Relaxed structures: Fm-3m Al(100) on Cmcm BaZnOS(010)

6 cells of Al(100) on 2 of BaZnOS(010), with [001] along [100]; the film is strained by +2.1% and −1.1% in the plane and −0.4% along its normal. The learned potential PET-MAD placed the film on the substrate, for up to three pairs of terminations. DFT then relaxed up to 6 Å on each side of the interface, with the rest of the substrate held and the rest of the film rigid, and the same atoms of each slab alone.

The interface (Al36Ba12O12S12Zn12), relaxed in r2SCAN+rVV10:
84
Lattice="3.932 0 0 0 12.1887 0 0 0 43.2" pbc="T T F"
S 1.965 1.525 6.538
S 1.965 7.619 6.538
Zn 3.93 1.521 7.706
Ba 1.967 4.568 7.706
Zn 3.93 7.616 7.706
Ba 1.967 10.662 7.706
O 3.928 3.073 9
O 3.929 6.058 8.989
O 3.928 9.168 9
O 3.929 12.152 8.989
Ba 1.97 1.526 10.344
Zn 0 4.57 10.288
Ba 1.97 7.62 10.344
Zn 0 10.664 10.288
S 1.966 4.571 11.483
S 1.966 10.665 11.483
S 0 1.524 12.936
S 0 7.618 12.936
Ba 0 4.571 14.047
Ba 0 10.665 14.047
Zn 1.966 1.524 14.155
Zn 1.966 7.618 14.155
O 1.966 0 15.419
O 1.966 3.047 15.419
O 1.966 6.094 15.419
O 1.966 9.142 15.419
Zn 1.966 4.571 16.683
Zn 1.966 10.665 16.683
Ba 0 1.524 16.79
Ba 0 7.618 16.79
S 0 4.571 17.902
S 0 10.665 17.902
S 1.966 1.524 19.313
S 1.966 7.618 19.366
Ba 1.966 4.567 20.448
Ba 1.966 10.669 20.448
Zn 0 1.523 20.519
Zn 0 7.617 20.587
O 0 0.017 21.782
O 0 3.026 21.787
O 0 6.122 21.874
O 3.931 9.109 21.879
Zn 0 4.54 23.053
Zn 0 10.694 23.053
Ba 1.966 1.524 23.176
Ba 1.967 7.618 23.24
S 1.966 4.513 24.213
S 1.966 10.725 24.213
Al 3.931 1.529 26.616
Al 1.965 3.592 26.581
Al 1.965 11.654 26.581
Al 3.931 5.69 26.814
Al 1.965 7.624 26.829
Al 3.931 9.557 26.814
Al 1.965 1.53 28.64
Al 3.931 3.524 28.628
Al 3.931 11.724 28.629
Al 1.965 5.552 28.723
Al 1.965 9.695 28.723
Al 3.931 7.624 28.805
Al 3.93 1.53 30.693
Al 1.964 3.523 30.669
Al 3.93 5.564 30.71
Al 1.965 7.624 30.728
Al 3.93 9.684 30.71
Al 1.964 11.725 30.669
Al 1.964 1.53 32.71
Al 3.93 3.561 32.71
Al 1.964 5.593 32.71
Al 3.93 7.624 32.71
Al 1.964 9.655 32.71
Al 3.93 11.687 32.71
Al 0 1.529 34.715
Al 1.966 3.561 34.715
Al 0 5.592 34.715
Al 1.966 7.624 34.715
Al 0 9.655 34.715
Al 1.966 11.687 34.715
Al 1.966 1.529 36.739
Al 0 3.56 36.739
Al 1.966 5.592 36.739
Al 0 7.623 36.739
Al 1.966 9.655 36.739
Al 0 11.686 36.739

The strained slab of Fm-3m Al(100) alone (Al36), relaxed in r2SCAN+rVV10:
36
Lattice="3.932 0 0 0 12.1887 0 0 0 24" pbc="T T F"
Al 0 1.533 7.006
Al 1.966 3.564 7.006
Al 0 5.596 7.006
Al 1.966 7.627 7.006
Al 0 9.659 7.006
Al 1.966 11.69 7.006
Al 1.966 1.533 9.003
Al 0 3.564 9.003
Al 1.966 5.596 9.003
Al 0 7.627 9.003
Al 1.966 9.659 9.003
Al 0 11.69 9.003
Al 3.931 1.533 11.001
Al 1.965 3.564 11.001
Al 3.931 5.596 11.001
Al 1.965 7.627 11.001
Al 3.931 9.659 11.001
Al 1.965 11.69 11.001
Al 1.965 1.533 13.007
Al 3.931 3.564 13.007
Al 1.965 5.596 13.007
Al 3.931 7.627 13.007
Al 1.965 9.659 13.007
Al 3.931 11.69 13.007
Al 0 1.532 15.012
Al 1.966 3.564 15.012
Al 0 5.595 15.012
Al 1.966 7.627 15.012
Al 0 9.658 15.012
Al 1.966 11.69 15.012
Al 1.966 1.532 17.036
Al 0 3.563 17.036
Al 1.966 5.595 17.036
Al 0 7.626 17.036
Al 1.966 9.658 17.036
Al 0 11.689 17.036
